Relaxed structures from a DFT study of these cases:
- an O vacancy with added H near the interface of SiO2 on 4H-SiC(11-20)
- an O vacancy near the interface of SiO2 on 4H-SiC(11-20)

They can include metastable forms and reference structures, such as a clean host or a free molecule. Learned potentials proposed many of the starting structures, and made any amorphous part.

A periodic cell (C80H5O56Si106, charge +1), relaxed in r2SCAN:
247
Lattice="10.6618 0 0 0 10.0772 0 0.455 0.5969 26.1351" pbc="T T T"
C 8.095 2.119 0.516
Si 2.795 0.163 0.622
C 2.815 2.085 0.58
C 6.407 9.524 0.606
Si 8.108 0.216 0.709
Si 4.564 5.193 0.718
C 4.543 7.082 0.657
C 10.039 7.226 0.738
Si 6.335 7.628 0.66
Si 1.01 2.639 0.766
Si 6.32 2.728 0.764
C 0.924 4.535 0.779
C 6.329 4.599 0.812
Si 9.912 5.356 0.784
C 1.078 9.519 0.759
Si 1.166 7.673 0.887
Si 9.01 2.733 2.136
Si 0.114 0.175 2.226
Si 5.436 0.153 2.16
Si 3.687 2.673 2.184
C 3.674 4.556 2.238
C 7.257 7.112 2.222
Si 9.034 7.774 2.234
C 3.663 9.621 2.197
C 9.001 9.662 2.227
C 5.452 2.041 2.254
C 0.109 2.059 2.259
C 9.016 4.625 2.268
Si 1.9 5.165 2.29
Si 7.237 5.227 2.308
Si 3.708 7.716 2.252
C 1.971 7.036 2.373
C 2.782 2.062 3.741
C 8.122 2.09 3.721
C 6.344 9.618 3.727
Si 2.788 0.169 3.75
Si 8.115 0.197 3.759
Si 1 2.682 3.795
Si 6.339 2.684 3.782
C 1.004 4.564 3.821
C 6.336 4.574 3.814
Si 4.564 5.201 3.783
Si 9.897 5.215 3.808
C 4.598 7.101 3.779
C 9.901 7.117 3.787
Si 1.022 7.721 3.826
Si 6.365 7.734 3.767
C 1.014 9.611 3.769
Si 0.119 0.168 5.313
Si 5.45 0.167 5.288
C 0.116 2.059 5.33
C 5.45 2.06 5.318
Si 3.671 2.683 5.296
Si 9.004 2.694 5.295
C 3.673 4.574 5.321
C 9.004 4.581 5.336
Si 1.898 5.203 5.342
Si 7.228 5.209 5.338
C 7.237 7.105 5.317
Si 3.684 7.724 5.314
Si 9.009 7.734 5.321
C 3.674 9.613 5.299
C 8.999 9.626 5.306
C 1.906 7.099 5.355
Si 2.783 0.166 6.843
Si 8.113 0.171 6.846
C 2.781 2.061 6.843
C 8.112 2.066 6.845
C 6.336 9.615 6.842
Si 1.003 2.685 6.868
Si 6.334 2.685 6.858
C 1.006 4.573 6.88
C 6.337 4.575 6.871
Si 4.562 5.204 6.857
Si 9.893 5.208 6.868
C 4.567 7.1 6.853
C 9.896 7.105 6.865
Si 1.012 7.726 6.876
Si 6.342 7.727 6.851
C 1.005 9.615 6.86
C 5.444 2.06 8.402
C 10.773 2.063 8.417
Si 3.665 2.682 8.385
Si 8.997 2.687 8.393
C 3.67 4.571 8.397
C 9.002 4.576 8.405
Si 1.895 5.204 8.411
Si 7.227 5.206 8.4
C 1.899 7.101 8.414
C 7.23 7.101 8.396
Si 3.676 7.723 8.386
Si 9.006 7.727 8.398
C 3.668 9.611 8.392
C 8.997 9.616 8.394
Si 5.445 10.242 8.386
Si 10.774 10.246 8.4
C 2.769 2.053 9.926
C 8.106 2.061 9.941
Si 6.328 2.683 9.941
C 6.339 4.572 9.942
Si 4.561 5.2 9.926
Si 9.894 5.205 9.935
C 4.569 7.095 9.921
C 9.899 7.1 9.941
Si 1.01 7.726 9.944
Si 6.345 7.724 9.929
C 0.994 9.617 9.95
C 6.329 9.612 9.938
Si 2.772 10.238 9.93
Si 8.108 10.242 9.931
Si 0.995 2.685 9.961
C 1.005 4.572 9.957
Si 3.678 7.713 11.444
C 5.423 2.056 11.489
C 10.762 2.075 11.536
Si 3.647 2.672 11.456
Si 8.989 2.683 11.479
C 3.66 4.555 11.461
C 9.012 4.572 11.479
Si 1.894 5.205 11.489
Si 7.238 5.203 11.468
C 1.903 7.099 11.483
C 7.257 7.1 11.472
Si 9.029 7.729 11.479
C 3.657 9.601 11.48
C 8.99 9.616 11.477
Si 5.424 10.242 11.472
Si 10.767 10.253 11.492
C 4.626 7.034 12.926
C 2.736 2.038 12.974
C 8.064 2.037 13.019
Si 6.312 2.673 13.026
C 6.339 4.557 13.004
Si 4.563 5.161 12.972
Si 9.903 5.221 13.004
C 9.922 7.103 13.038
Si 1.046 7.74 13.03
Si 6.358 7.73 12.981
C 0.982 9.616 13.039
C 6.286 9.625 13.025
Si 2.753 10.229 13.02
Si 8.068 10.216 13.007
Si 1.002 2.716 13.09
C 1.05 4.615 13.081
Si 3.838 7.673 14.425
Si 3.567 2.619 14.499
Si 8.946 2.713 14.475
C 8.975 4.594 14.531
C 3.721 9.518 14.521
C 8.96 9.538 14.498
Si 10.671 10.206 14.537
C 10.696 2.027 14.61
C 5.366 2.067 14.599
C 3.727 4.528 14.593
Si 1.963 5.333 14.613
Si 7.177 5.261 14.553
C 7.211 7.135 14.564
C 2.057 7.21 14.558
Si 8.991 7.68 14.564
Si 5.443 10.235 14.618
H 8.475 9.928 15.401
H 2.894 2.141 15.723
Si 5.253 4.434 15.726
O 0.938 5.052 15.85
O 4.739 7.221 15.81
O 3.049 9.477 15.843
O 5.639 2.829 15.86
O 9.672 6.908 15.894
O 0.539 9.464 15.899
O 6.171 9.475 15.894
O 8.441 2.309 16.004
O 0.33 2.421 16.017
Si 9.986 5.297 15.951
Si 6.284 7.842 16.012
Si 1.765 8.413 15.978
Si 9.68 2.78 16.972
O 9.583 4.403 17.257
H 4.343 5.821 17.279
O 4.652 4.891 17.367
O 1.682 7.589 17.358
O 6.921 7.441 17.457
O 9.681 2.037 18.37
Si 7.203 8.118 18.933
Si 4.657 4.314 19.013
Si 1.752 7.818 18.953
O 8.639 8.879 18.965
O 3.954 2.899 19.096
O 5.901 9.056 19.149
O 3.332 8.094 19.201
O 6.206 4.262 19.357
O 0.652 8.931 19.358
O 3.828 10.503 19.529
O 3.826 5.41 19.803
O 1.45 6.478 19.818
Si 4.447 9.068 19.846
Si 9.367 2.105 19.949
Si 9.856 9.209 20.015
Si 3.345 1.798 20.136
O 7.238 7.07 20.147
O 1.749 1.985 20.188
O 7.819 2.431 20.231
O 9.738 0.656 20.503
O 10.237 3.221 20.722
Si 6.953 3.691 20.704
Si 2.53 5.723 20.763
Si 1.065 2.974 21.282
O 1.88 4.371 21.32
O 7.8 4.888 21.338
O 9.729 8.382 21.384
O 4.599 8.695 21.408
Si 7.215 6.365 21.608
O 3.787 1.881 21.678
O 5.845 3.31 21.783
O 3.071 6.622 21.987
O 5.684 6.391 22.141
Si 4.441 7.405 22.382
Si 5.015 2.241 22.654
O 1.074 2.321 22.767
O 8.13 7.011 22.761
Si 9.002 8.369 22.827
O 5.898 0.943 22.96
O 7.99 9.591 23.109
Si 7.185 0.669 23.914
O 8.065 2.034 23.918
O 4.416 7.911 23.905
O 4.494 2.896 24.015
O 10.037 3.753 24.016
O 10.15 8.301 23.962
Si 0.864 3.14 24.154
O 2.215 4.048 24.338
O 7.591 4.566 24.427
Si 8.643 3.306 24.742
Si 3.627 3.675 25.122
Si 3.958 8.358 25.384
Si 10.299 8.988 25.413
O 6.467 10.466 25.366
O 4.319 5.098 25.523
Si 7.765 5.794 25.506
O 7.448 7.419 25.466
O 0.963 9.964 25.532
O 3.865 9.996 25.481
O 9.14 10.118 25.519
O 0.758 2.458 25.623
H 6.002 2.885 25.735
O 9.377 5.64 25.676
O 2.469 7.748 25.7
H 1.906 5.532 26.046

A periodic cell (C80H5O56Si106, charge +3), relaxed in r2SCAN:
247
Lattice="10.6618 0 0 0 10.0772 0 0.455 0.5969 26.1351" pbc="T T T"
C 8.104 2.124 0.511
Si 2.803 0.172 0.618
C 2.825 2.093 0.575
C 6.418 9.529 0.603
Si 8.118 0.222 0.7
Si 4.572 5.203 0.716
C 4.555 7.09 0.664
C 10.05 7.23 0.731
Si 6.345 7.634 0.657
Si 1.019 2.643 0.757
Si 6.329 2.732 0.757
C 0.932 4.538 0.771
C 6.334 4.603 0.809
Si 9.921 5.36 0.773
C 1.089 9.524 0.754
Si 1.178 7.677 0.877
Si 5.444 0.155 2.15
Si 9.019 2.735 2.122
Si 0.122 0.176 2.215
Si 3.697 2.676 2.174
C 3.682 4.558 2.237
C 7.268 7.112 2.22
Si 3.715 7.719 2.247
Si 9.044 7.775 2.222
C 3.672 9.623 2.195
C 9.01 9.662 2.221
C 5.46 2.042 2.25
C 0.117 2.059 2.252
C 9.024 4.625 2.261
Si 1.909 5.167 2.278
Si 7.247 5.228 2.298
C 1.979 7.036 2.367
Si 2.795 0.167 3.738
Si 8.122 0.194 3.745
C 2.789 2.059 3.735
C 8.13 2.087 3.715
C 6.352 9.615 3.722
Si 1.008 2.68 3.78
Si 6.348 2.681 3.769
C 1.011 4.56 3.814
C 6.343 4.571 3.81
Si 4.573 5.199 3.773
Si 9.905 5.213 3.793
C 4.606 7.098 3.779
C 9.909 7.114 3.782
Si 1.029 7.719 3.813
Si 6.373 7.732 3.756
C 1.022 9.608 3.763
Si 0.125 0.161 5.295
Si 5.456 0.16 5.271
C 0.121 2.052 5.322
C 5.456 2.053 5.311
Si 3.679 2.677 5.277
Si 9.011 2.687 5.276
C 3.679 4.566 5.319
C 9.011 4.573 5.33
Si 1.906 5.197 5.325
Si 7.236 5.203 5.322
C 1.913 7.092 5.35
C 7.245 7.098 5.315
Si 3.69 7.718 5.3
Si 9.015 7.728 5.305
C 3.682 9.606 5.294
C 9.006 9.618 5.3
Si 8.118 0.16 6.827
C 2.785 2.048 6.833
C 8.117 2.054 6.837
Si 1.008 2.674 6.845
Si 6.342 2.674 6.835
Si 4.569 5.195 6.842
Si 9.901 5.199 6.847
Si 6.347 7.716 6.834
C 6.342 9.603 6.836
Si 2.788 10.231 6.823
C 1.012 4.562 6.873
C 6.342 4.562 6.869
C 4.574 7.088 6.852
C 9.902 7.094 6.86
Si 1.017 7.716 6.858
C 1.011 9.603 6.854
C 5.446 2.044 8.392
C 10.775 2.046 8.406
Si 3.671 2.668 8.352
Si 9.002 2.672 8.367
C 3.675 4.554 8.4
C 9.008 4.56 8.398
Si 1.901 5.191 8.389
Si 7.237 5.194 8.377
C 1.905 7.085 8.41
C 7.236 7.086 8.395
Si 3.679 7.706 8.368
Si 9.011 7.713 8.379
C 3.673 9.594 8.384
C 9.002 9.6 8.387
Si 5.449 10.225 8.364
Si 10.778 10.23 8.377
C 2.763 2.029 9.903
C 8.106 2.04 9.931
Si 0.989 2.667 9.932
Si 6.337 2.659 9.907
C 6.338 4.549 9.943
Si 4.567 5.186 9.913
Si 9.902 5.189 9.908
C 4.574 7.072 9.922
C 9.903 7.081 9.94
Si 1.013 7.707 9.925
Si 6.348 7.708 9.909
C 0.997 9.598 9.942
C 6.334 9.593 9.933
Si 2.774 10.208 9.904
Si 8.113 10.221 9.91
C 1.013 4.552 9.95
Si 3.662 2.655 11.375
Si 7.253 5.197 11.422
Si 3.678 7.683 11.429
C 5.423 2.029 11.474
C 10.752 2.051 11.52
Si 8.984 2.658 11.452
C 3.677 4.532 11.491
C 9.01 4.55 11.468
Si 1.901 5.188 11.466
C 1.907 7.075 11.481
C 7.257 7.084 11.477
Si 9.036 7.713 11.464
C 3.665 9.567 11.467
C 8.991 9.594 11.472
Si 5.429 10.207 11.452
Si 10.769 10.226 11.471
C 2.692 1.961 12.913
C 4.621 7.016 12.947
C 8.058 2.004 13.02
Si 6.328 2.644 12.975
C 6.337 4.519 13.039
Si 4.578 5.165 13.002
Si 9.935 5.206 12.951
C 9.928 7.079 13.039
Si 1.055 7.718 13.02
Si 6.348 7.711 12.974
C 0.985 9.587 13.029
C 6.285 9.607 13.033
Si 2.761 10.15 12.993
Si 8.074 10.18 12.995
Si 0.961 2.69 13.059
C 1.044 4.586 13.053
Si 3.676 2.695 14.13
Si 7.392 5.275 14.299
Si 8.959 2.659 14.47
C 9.032 4.551 14.51
Si 3.838 7.647 14.455
C 3.724 9.502 14.525
C 8.954 9.507 14.493
Si 10.676 10.17 14.526
C 10.709 1.992 14.589
C 5.352 2.102 14.642
C 3.613 4.473 14.615
Si 1.89 5.322 14.583
C 7.213 7.067 14.579
C 2.055 7.19 14.566
Si 9.018 7.658 14.577
Si 5.452 10.196 14.63
H 8.482 9.899 15.402
O 5.767 3.013 15.729
O 4.742 7.186 15.835
O 3.021 9.5 15.821
O 0.933 5.029 15.856
O 9.67 6.879 15.904
O 0.52 9.437 15.894
O 6.193 9.428 15.882
O 8.477 2.267 15.997
O 0.367 2.401 15.979
Si 9.99 5.276 15.975
Si 1.755 8.4 16.004
Si 6.287 7.796 16.053
Si 4.372 3.818 16.176
H 3.463 2.781 16.706
Si 9.72 2.731 16.973
O 9.578 4.355 17.241
H 4.574 5.873 17.17
O 4.591 4.917 17.448
O 1.672 7.584 17.378
O 6.935 7.389 17.471
O 9.754 1.99 18.359
Si 1.716 7.878 18.981
Si 7.192 8.1 18.963
O 8.606 8.889 18.959
O 5.871 9.013 19.103
O 3.964 3.019 19.216
Si 4.651 4.441 19.188
O 3.273 8.231 19.2
O 0.596 8.985 19.318
O 6.215 4.405 19.401
O 3.953 0.532 19.555
Si 9.374 2.119 19.935
O 3.813 5.563 19.894
O 1.424 6.559 19.875
Si 4.447 9.119 19.86
Si 9.815 9.228 20.024
O 7.826 2.509 20.115
Si 3.367 1.847 20.206
O 1.768 2.01 20.193
O 7.24 7.068 20.178
O 9.675 0.67 20.523
O 10.245 3.239 20.689
Si 6.978 3.729 20.706
Si 2.482 5.804 20.845
Si 1.064 2.999 21.282
O 1.865 4.409 21.319
O 7.815 4.896 21.395
O 9.716 8.378 21.375
O 4.607 8.703 21.404
O 5.839 3.282 21.722
Si 7.209 6.372 21.651
O 3.753 1.906 21.757
O 5.665 6.392 22.147
O 3.031 6.686 22.071
Si 4.443 7.432 22.408
Si 5.033 2.254 22.675
O 1.06 2.335 22.755
O 8.122 7.03 22.79
Si 9.007 8.381 22.834
O 5.909 0.951 22.961
O 8.003 9.609 23.101
Si 7.199 0.679 23.915
O 8.073 2.048 23.91
O 4.467 7.949 23.92
O 4.559 2.95 24.027
O 10.047 3.769 24.016
O 10.168 8.311 23.953
Si 0.869 3.146 24.152
O 2.233 4.037 24.324
O 7.593 4.574 24.423
Si 8.651 3.318 24.737
Si 3.642 3.691 25.121
Si 3.976 8.375 25.392
Si 10.312 8.996 25.405
O 6.479 10.475 25.366
O 4.314 5.12 25.528
Si 7.77 5.802 25.501
O 7.456 7.427 25.466
O 0.976 9.969 25.529
O 3.882 10.012 25.483
O 9.151 10.124 25.513
O 0.766 2.461 25.619
H 6.01 2.884 25.734
O 9.381 5.645 25.672
O 2.487 7.757 25.695
H 1.915 5.536 26.038

A periodic cell (C80H5O56Si106, charge +3), relaxed in r2SCAN:
247
Lattice="10.6618 0 0 0 10.0772 0 0.455 0.5969 26.1351" pbc="T T T"
C 8.104 2.119 0.512
Si 2.803 0.168 0.617
C 2.825 2.087 0.58
C 6.418 9.523 0.603
Si 8.118 0.218 0.699
Si 4.571 5.195 0.709
C 4.552 7.085 0.66
C 10.05 7.228 0.737
Si 6.343 7.629 0.653
Si 1.02 2.642 0.763
Si 6.329 2.728 0.756
C 0.933 4.537 0.772
C 6.335 4.6 0.807
Si 9.921 5.359 0.772
C 1.088 9.522 0.756
Si 1.176 7.677 0.88
Si 5.444 0.156 2.148
Si 9.019 2.736 2.121
Si 0.122 0.179 2.216
Si 3.697 2.676 2.175
C 3.682 4.558 2.236
C 7.267 7.113 2.22
Si 3.716 7.719 2.244
Si 9.043 7.777 2.223
C 3.672 9.623 2.196
C 9.011 9.664 2.222
C 5.46 2.043 2.252
C 0.117 2.062 2.259
C 9.024 4.626 2.261
Si 1.909 5.169 2.277
Si 7.246 5.229 2.296
C 1.98 7.038 2.37
Si 2.795 0.172 3.738
Si 8.122 0.2 3.744
C 2.79 2.064 3.74
C 8.13 2.093 3.716
C 6.352 9.62 3.723
Si 1.009 2.686 3.782
Si 6.348 2.687 3.768
C 1.012 4.566 3.815
C 6.344 4.576 3.81
Si 4.573 5.204 3.77
Si 9.906 5.218 3.792
C 4.606 7.104 3.779
C 9.909 7.119 3.784
Si 1.029 7.725 3.812
Si 6.373 7.737 3.753
C 1.022 9.614 3.765
Si 0.126 0.172 5.295
Si 5.457 0.17 5.27
C 0.122 2.062 5.326
C 5.457 2.063 5.314
Si 3.68 2.687 5.28
Si 9.012 2.697 5.275
C 3.68 4.576 5.319
C 9.011 4.583 5.33
Si 1.906 5.207 5.324
Si 7.237 5.213 5.321
C 7.245 7.108 5.315
Si 3.691 7.728 5.298
Si 9.015 7.738 5.304
C 3.682 9.616 5.296
C 9.006 9.628 5.3
C 1.914 7.102 5.351
Si 2.788 0.169 6.824
Si 8.118 0.175 6.825
C 2.787 2.063 6.842
C 8.118 2.068 6.839
Si 1.01 2.689 6.847
Si 6.342 2.688 6.836
Si 4.569 5.208 6.841
Si 9.902 5.213 6.844
Si 6.348 7.731 6.832
C 6.343 9.617 6.838
C 1.013 4.576 6.873
C 6.343 4.577 6.87
C 4.574 7.102 6.852
C 9.903 7.108 6.86
Si 1.017 7.731 6.855
C 1.012 9.618 6.855
C 5.448 2.063 8.396
C 10.778 2.066 8.41
Si 3.672 2.686 8.364
Si 9.004 2.69 8.367
C 3.677 4.574 8.4
C 9.009 4.578 8.396
Si 1.903 5.209 8.386
Si 7.238 5.212 8.376
C 1.906 7.103 8.408
C 7.237 7.104 8.395
Si 3.679 7.727 8.365
Si 9.012 7.732 8.375
C 3.674 9.614 8.389
C 9.003 9.619 8.387
Si 5.449 10.245 8.363
Si 10.779 10.25 8.376
C 2.772 2.056 9.928
C 8.108 2.063 9.931
Si 0.997 2.69 9.935
Si 6.336 2.68 9.912
C 1.015 4.575 9.948
C 6.339 4.572 9.943
Si 4.566 5.205 9.913
Si 9.905 5.21 9.902
C 4.576 7.096 9.921
C 9.905 7.103 9.936
Si 1.014 7.731 9.918
Si 6.348 7.732 9.905
C 0.999 9.62 9.942
C 6.333 9.616 9.934
Si 2.775 10.239 9.907
Si 8.113 10.245 9.906
Si 3.662 2.683 11.421
Si 8.991 2.682 11.449
Si 7.256 5.219 11.42
Si 3.676 7.718 11.414
Si 5.429 10.241 11.45
C 5.427 2.058 11.482
C 10.76 2.077 11.521
C 3.679 4.563 11.487
C 9.014 4.574 11.464
Si 1.906 5.211 11.459
C 1.908 7.102 11.476
C 7.259 7.108 11.475
Si 9.035 7.74 11.453
C 3.662 9.602 11.477
C 8.993 9.62 11.468
Si 10.769 10.256 11.464
Si 9.939 5.23 12.942
C 4.634 7.046 12.938
C 2.701 2.009 12.969
C 8.072 2.036 13.01
Si 6.335 2.667 12.985
C 1.047 4.615 13.047
C 6.341 4.551 13.036
Si 4.573 5.186 13
C 9.922 7.105 13.028
Si 6.353 7.748 12.962
Si 1.04 7.751 12.999
C 0.98 9.617 13.028
C 6.292 9.634 13.028
Si 2.747 10.206 12.996
Si 8.08 10.215 12.987
Si 0.968 2.717 13.063
Si 3.618 2.662 14.325
Si 7.395 5.297 14.294
Si 3.777 7.72 14.35
Si 8.959 2.689 14.466
C 9.037 4.583 14.505
C 2.039 7.224 14.55
C 3.725 9.543 14.528
C 8.955 9.534 14.492
Si 10.673 10.207 14.521
C 10.704 2.024 14.594
C 5.392 2.118 14.586
C 3.648 4.542 14.56
Si 1.909 5.344 14.566
C 7.205 7.095 14.582
Si 9.029 7.686 14.565
Si 5.464 10.242 14.612
H 8.489 9.933 15.4
O 5.743 2.986 15.732
O 0.948 5.057 15.839
O 3.05 9.48 15.843
O 9.683 6.908 15.89
O 4.736 7.254 15.873
O 0.53 9.482 15.894
O 6.198 9.465 15.879
O 8.467 2.306 15.991
O 0.358 2.427 15.989
H 3.395 2.57 16
Si 10.004 5.301 15.965
Si 1.739 8.424 15.994
Si 4.437 3.939 16.109
Si 6.397 7.861 16.065
H 4.219 7.236 16.704
Si 9.706 2.762 16.98
O 9.587 4.39 17.234
O 1.703 7.572 17.344
O 4.447 4.714 17.474
O 6.977 7.433 17.483
O 9.719 2.018 18.362
Si 1.786 7.79 18.969
Si 7.225 8.109 19.004
O 8.667 8.841 18.977
Si 4.615 4.286 19.088
O 3.386 8.056 19.109
O 5.909 9.043 19.127
O 3.974 2.836 19.221
O 0.68 8.908 19.341
O 6.188 4.283 19.355
O 3.788 10.448 19.58
O 1.481 6.469 19.841
O 3.826 5.363 19.941
Si 4.456 9.029 19.852
Si 9.36 2.084 19.95
Si 9.889 9.182 20.032
Si 3.325 1.741 20.23
O 1.733 1.963 20.231
O 7.807 2.422 20.164
O 7.224 7.054 20.194
O 9.737 0.632 20.489
O 10.215 3.2 20.726
Si 6.932 3.667 20.683
Si 2.512 5.697 20.844
Si 1.033 2.95 21.317
O 1.815 4.364 21.376
O 7.782 4.844 21.355
O 9.76 8.351 21.391
O 4.611 8.618 21.391
O 5.808 3.239 21.727
Si 7.209 6.32 21.654
O 3.748 1.791 21.773
O 3.041 6.614 22.059
O 5.681 6.343 22.19
Si 4.441 7.365 22.416
Si 5.02 2.2 22.675
O 1.04 2.281 22.789
O 8.15 6.984 22.771
Si 9.021 8.344 22.835
O 5.921 0.912 22.964
O 8.016 9.573 23.102
Si 7.213 0.651 23.913
O 8.081 2.026 23.911
O 4.443 7.923 23.915
O 4.543 2.903 24.027
O 10.048 3.761 24.024
O 10.17 8.285 23.967
Si 0.864 3.125 24.166
O 2.229 4.015 24.331
O 7.594 4.561 24.423
Si 8.65 3.303 24.733
Si 3.643 3.67 25.118
Si 3.97 8.366 25.387
Si 10.312 8.988 25.408
O 6.483 10.46 25.364
O 4.32 5.1 25.522
Si 7.771 5.794 25.497
O 7.453 7.42 25.462
O 0.974 9.965 25.532
O 3.88 10.003 25.482
O 9.149 10.115 25.513
O 0.757 2.453 25.638
H 6.01 2.876 25.734
O 9.381 5.645 25.671
O 2.482 7.751 25.699
H 1.916 5.531 26.037

A periodic cell (C80H5O56Si106, charge +3), relaxed in r2SCAN:
247
Lattice="10.6618 0 0 0 10.0772 0 0.455 0.5969 26.1351" pbc="T T T"
C 8.101 2.12 0.516
Si 2.802 0.17 0.62
C 2.823 2.09 0.581
C 6.416 9.525 0.616
Si 8.116 0.219 0.708
Si 4.568 5.199 0.715
C 4.55 7.088 0.658
C 10.049 7.229 0.741
Si 6.342 7.63 0.66
Si 1.018 2.643 0.766
Si 6.326 2.73 0.763
C 0.931 4.538 0.775
C 6.332 4.601 0.812
Si 9.92 5.359 0.777
C 1.087 9.523 0.759
Si 1.176 7.677 0.884
Si 9.018 2.736 2.127
Si 0.122 0.179 2.221
Si 5.443 0.157 2.157
Si 3.695 2.677 2.179
C 3.681 4.559 2.239
C 7.266 7.113 2.224
Si 3.714 7.721 2.246
Si 9.042 7.777 2.23
C 3.67 9.624 2.197
C 9.01 9.664 2.227
C 5.458 2.043 2.256
C 0.116 2.062 2.261
C 9.023 4.626 2.265
Si 1.908 5.169 2.281
Si 7.245 5.229 2.302
C 1.979 7.038 2.372
Si 2.794 0.172 3.742
C 2.789 2.064 3.742
C 8.129 2.092 3.72
C 6.352 9.62 3.728
Si 8.121 0.2 3.75
Si 1.008 2.685 3.787
Si 6.347 2.686 3.774
C 1.01 4.566 3.818
C 6.342 4.575 3.814
Si 4.572 5.204 3.774
Si 9.905 5.217 3.797
C 4.605 7.103 3.779
C 9.909 7.119 3.788
Si 1.029 7.724 3.817
Si 6.372 7.736 3.759
C 1.022 9.613 3.768
Si 0.125 0.17 5.3
Si 5.456 0.169 5.276
C 0.121 2.06 5.328
C 5.456 2.061 5.317
Si 3.679 2.685 5.284
Si 9.011 2.695 5.28
C 3.679 4.575 5.321
C 9.01 4.582 5.333
Si 1.906 5.206 5.329
Si 7.236 5.211 5.325
C 7.245 7.106 5.317
Si 3.69 7.726 5.301
Si 9.015 7.737 5.31
C 3.681 9.615 5.298
C 9.006 9.627 5.304
C 1.913 7.1 5.353
Si 2.788 0.167 6.828
Si 8.118 0.172 6.831
C 2.786 2.061 6.844
C 8.118 2.066 6.842
Si 6.341 2.685 6.841
Si 4.569 5.206 6.844
Si 9.902 5.21 6.849
Si 6.347 7.728 6.835
C 6.342 9.615 6.84
Si 1.009 2.686 6.852
C 1.012 4.574 6.875
C 6.342 4.574 6.871
C 4.574 7.1 6.852
C 9.903 7.105 6.864
Si 1.018 7.728 6.86
C 1.011 9.615 6.857
C 5.447 2.059 8.397
C 10.778 2.062 8.413
Si 3.671 2.683 8.368
Si 9.004 2.686 8.371
C 3.676 4.57 8.4
C 9.008 4.575 8.399
Si 1.903 5.206 8.39
Si 7.237 5.209 8.378
C 1.906 7.1 8.411
C 7.238 7.101 8.394
Si 3.68 7.723 8.368
Si 9.012 7.729 8.382
C 3.674 9.611 8.39
C 9.003 9.615 8.391
Si 5.449 10.242 8.367
Si 10.78 10.246 8.381
C 2.772 2.052 9.929
C 8.108 2.058 9.934
Si 0.998 2.685 9.938
Si 6.335 2.675 9.915
C 6.338 4.567 9.941
Si 4.564 5.202 9.914
Si 9.906 5.205 9.906
C 4.575 7.093 9.919
C 9.906 7.098 9.943
Si 1.016 7.727 9.925
Si 6.347 7.727 9.903
C 1 9.616 9.944
C 6.334 9.611 9.936
Si 2.776 10.235 9.911
Si 8.114 10.239 9.911
C 1.015 4.571 9.95
Si 3.66 2.677 11.426
Si 7.255 5.215 11.416
Si 3.678 7.712 11.422
C 5.426 2.052 11.48
C 10.762 2.072 11.524
Si 8.993 2.676 11.452
C 3.677 4.557 11.484
C 9.014 4.57 11.466
Si 1.906 5.207 11.463
C 1.908 7.097 11.479
C 7.264 7.103 11.469
Si 9.039 7.734 11.463
C 3.662 9.598 11.474
C 8.996 9.613 11.473
Si 5.426 10.236 11.452
Si 10.774 10.249 11.471
Si 9.945 5.22 12.945
C 4.623 7.049 12.928
Si 6.339 7.74 12.943
C 2.704 2.001 12.972
C 8.071 2.029 13.008
Si 6.332 2.661 12.982
C 6.333 4.542 13.025
Si 4.567 5.193 12.994
Si 1.063 7.745 13.017
C 0.985 9.611 13.03
C 6.29 9.629 13.03
Si 2.758 10.193 13.004
Si 8.076 10.208 12.988
Si 0.974 2.709 13.066
C 1.05 4.609 13.054
C 9.937 7.095 13.052
Si 3.615 2.655 14.334
Si 7.389 5.289 14.27
Si 3.838 7.684 14.429
Si 8.959 2.672 14.463
C 9.029 4.569 14.501
C 3.727 9.535 14.53
C 8.955 9.531 14.494
Si 10.681 10.191 14.526
C 10.706 2.014 14.595
C 5.397 2.121 14.583
C 3.641 4.538 14.55
Si 1.911 5.357 14.573
C 7.217 7.087 14.552
C 2.06 7.223 14.558
Si 9.013 7.686 14.558
Si 5.456 10.243 14.618
H 8.482 9.93 15.399
O 5.747 2.999 15.724
O 0.918 5.088 15.835
O 4.751 7.243 15.797
O 3.028 9.517 15.835
Si 6.253 7.836 15.945
O 0.518 9.443 15.891
O 6.213 9.461 15.885
O 8.468 2.286 15.993
O 0.36 2.432 15.989
H 3.397 2.567 15.988
Si 9.978 5.275 15.962
O 9.537 6.88 15.977
Si 1.766 8.416 16.005
Si 4.45 3.969 16.089
Si 9.706 2.741 16.977
H 8.059 7.127 17.109
O 9.565 4.372 17.24
O 7.155 7.425 17.398
O 1.627 7.58 17.363
O 4.463 4.706 17.469
O 9.733 1.995 18.361
Si 1.689 7.792 18.975
O 5.8 8.867 18.97
O 8.598 8.9 19.013
Si 4.599 4.337 19.082
Si 7.202 8.123 19.078
O 3.237 8.145 19.211
O 3.942 2.903 19.273
O 0.586 8.914 19.342
O 6.172 4.332 19.377
O 3.949 10.519 19.595
Si 4.414 9.021 19.843
Si 9.366 2.111 19.943
O 3.814 5.451 19.895
O 1.409 6.464 19.852
O 7.812 2.462 20.128
Si 9.843 9.219 20.075
O 1.746 1.911 20.245
O 7.23 7.045 20.223
Si 3.351 1.759 20.253
O 9.697 0.664 20.532
O 10.247 3.219 20.698
Si 6.921 3.679 20.68
Si 2.497 5.72 20.818
Si 1.058 2.943 21.304
O 1.867 4.345 21.339
O 7.782 4.838 21.373
O 9.702 8.359 21.407
O 4.686 8.6 21.363
O 5.809 3.224 21.721
Si 7.198 6.299 21.698
O 3.732 1.802 21.807
O 3.027 6.645 22.033
O 5.665 6.321 22.204
Si 4.437 7.368 22.408
Si 5.016 2.207 22.691
O 1.035 2.295 22.784
O 8.134 6.977 22.805
Si 8.995 8.344 22.869
O 5.91 0.915 22.98
O 7.987 9.568 23.123
Si 7.2 0.659 23.933
O 8.075 2.029 23.916
O 4.43 7.937 23.901
O 4.556 2.927 24.037
O 10.042 3.763 24.025
O 10.163 8.289 23.976
Si 0.861 3.132 24.165
O 2.229 4.02 24.326
O 7.592 4.565 24.428
Si 8.647 3.305 24.741
Si 3.64 3.679 25.124
Si 3.966 8.369 25.385
Si 10.309 8.992 25.42
O 6.474 10.47 25.381
O 4.313 5.111 25.527
Si 7.769 5.795 25.506
O 7.453 7.422 25.467
O 0.969 9.97 25.536
O 3.875 10.007 25.48
O 9.142 10.117 25.518
O 0.756 2.458 25.636
H 6.009 2.88 25.739
O 9.38 5.646 25.675
O 2.479 7.754 25.698
H 1.914 5.534 26.04
